Relaxed structures: Pm-3m YAg(110) on P63mc GaN(11-20)

3 cells of YAg(110) on 2 of GaN(11-20), with [1-10] along [0001]; the film is strained by +1.8% and +1.5% in the plane and −1.4% along its normal. The learned potential PET-MAD placed the film on the substrate, for up to three pairs of terminations. DFT then relaxed up to 6 Å on each side of the interface, with the rest of the substrate held and the rest of the film rigid, and the same atoms of each slab alone.

The interface (15 Ag, 48 Ga, 48 N and 15 Y atoms), relaxed in r2SCAN+rVV10:
126
Lattice="5.1828 0 0 0 11.0241 0 0 0 43.2" pbc="T T F"
N 3.25 0.934 6.781
N 0.658 4.575 6.782
N 3.25 6.446 6.781
N 0.658 10.087 6.782
Ga 5.057 0.725 7.009
Ga 2.465 4.783 7.007
Ga 5.057 6.237 7.009
Ga 2.465 10.295 7.007
Ga 2.592 1.857 8.33
Ga 5.181 3.653 8.329
Ga 2.592 7.369 8.33
Ga 5.181 9.165 8.329
N 0.642 1.835 8.368
N 3.233 3.675 8.368
N 0.642 7.347 8.368
N 3.233 9.187 8.368
N 3.223 0.927 9.957
Ga 5.177 0.911 9.985
N 0.632 4.583 9.957
Ga 2.586 4.6 9.985
N 3.223 6.439 9.957
Ga 5.177 6.424 9.985
N 0.632 10.095 9.957
Ga 2.586 10.112 9.985
N 0.639 1.837 11.552
Ga 2.591 1.837 11.552
Ga 0 3.675 11.552
N 3.23 3.675 11.552
N 0.639 7.349 11.552
Ga 2.591 7.349 11.552
Ga 0 9.187 11.552
N 3.23 9.187 11.552
Ga 0 0.919 13.143
N 3.23 0.919 13.143
N 0.639 4.593 13.143
Ga 2.591 4.593 13.143
Ga 0 6.431 13.143
N 3.23 6.431 13.143
N 0.639 10.105 13.143
Ga 2.591 10.105 13.143
N 0.639 1.837 14.734
Ga 2.591 1.837 14.734
Ga 0 3.675 14.734
N 3.23 3.675 14.734
N 0.639 7.349 14.734
Ga 2.591 7.349 14.734
Ga 0 9.187 14.734
N 3.23 9.187 14.734
Ga 0 0.919 16.326
N 3.23 0.919 16.326
N 0.639 4.593 16.326
Ga 2.591 4.593 16.326
Ga 0 6.431 16.326
N 3.23 6.431 16.326
N 0.639 10.105 16.326
Ga 2.591 10.105 16.326
N 0.639 1.837 17.917
Ga 2.591 1.837 17.917
Ga 0 3.675 17.917
N 3.23 3.675 17.917
N 0.639 7.349 17.917
Ga 2.591 7.349 17.917
Ga 0 9.187 17.917
N 3.23 9.187 17.917
Ga 0.003 0.92 19.512
N 3.236 0.914 19.488
N 0.635 4.594 19.509
Ga 2.587 4.59 19.509
N 3.231 6.42 19.495
Ga 5.181 6.43 19.506
N 0.639 10.107 19.514
Ga 2.59 10.104 19.491
N 0.653 1.852 21.101
Ga 2.599 1.858 21.053
N 3.219 3.687 21.111
Ga 5.168 3.682 21.099
Ga 2.586 7.325 21.074
N 0.638 7.35 21.101
N 3.232 9.153 21.059
Ga 5.18 9.189 21.108
N 3.294 0.871 22.559
Ga 2.58 10.091 22.606
Ga 0.068 0.944 22.72
N 0.604 4.601 22.695
Ga 0.01 6.446 22.706
N 3.243 6.386 22.666
N 0.637 10.118 22.706
Ga 2.551 4.54 22.751
Ga 2.785 1.632 24.198
Ga 2.649 7.409 24.157
N 3.183 9.232 24.211
N 3.128 3.565 24.323
Ga 5.064 3.743 24.295
N 0.678 7.37 24.292
N 0.688 1.865 24.362
Ga 5.107 9.273 24.389
Y 2.193 10.146 26.039
Ag 4.649 0.673 26.136
Y 1.006 6.301 26.202
Y 1.612 2.729 26.295
Ag 3.811 4.65 26.495
Ag 3.625 7.632 26.673
Y 4.409 9.863 28.722
Ag 1.635 0.72 28.841
Ag 1.72 8.124 28.786
Y 4.264 2.5 28.863
Ag 1.758 4.363 28.893
Y 4.208 6.173 29.029
Ag 4.274 0.693 31.368
Y 1.682 2.53 31.368
Ag 4.274 4.367 31.368
Y 1.682 6.205 31.368
Ag 4.274 8.042 31.368
Y 1.682 9.879 31.368
Y 4.269 2.529 33.863
Y 4.269 6.203 33.863
Y 4.269 9.878 33.863
Ag 1.676 0.695 33.965
Ag 1.676 4.369 33.965
Ag 1.676 8.044 33.965
Ag 4.265 0.697 36.205
Ag 4.265 4.372 36.205
Ag 4.265 8.046 36.205
Y 1.677 2.535 36.382
Y 1.677 6.21 36.382
Y 1.677 9.884 36.382

The strained slab of Pm-3m YAg(110) alone (15 Ag and 15 Y atoms), relaxed in r2SCAN+rVV10:
30
Lattice="5.1828 0 0 0 11.0241 0 0 0 23.04" pbc="T T F"
Y 1.669 2.548 6.473
Y 1.669 6.223 6.473
Y 1.669 9.898 6.473
Ag 4.26 0.71 6.697
Ag 4.26 4.385 6.697
Ag 4.26 8.059 6.697
Ag 1.669 0.71 8.926
Ag 1.669 4.384 8.926
Ag 1.669 8.059 8.926
Y 4.262 2.546 9.022
Y 4.262 6.22 9.022
Y 4.262 9.895 9.022
Ag 4.264 0.709 11.517
Y 1.673 2.546 11.517
Ag 4.264 4.383 11.517
Y 1.673 6.221 11.517
Ag 4.264 8.058 11.517
Y 1.673 9.895 11.517
Y 4.259 2.545 14.012
Y 4.259 6.219 14.012
Y 4.259 9.894 14.012
Ag 1.667 0.711 14.114
Ag 1.667 4.385 14.114
Ag 1.667 8.06 14.114
Ag 4.256 0.713 16.354
Ag 4.256 4.388 16.354
Ag 4.256 8.063 16.354
Y 1.668 2.551 16.531
Y 1.668 6.226 16.531
Y 1.668 9.901 16.531
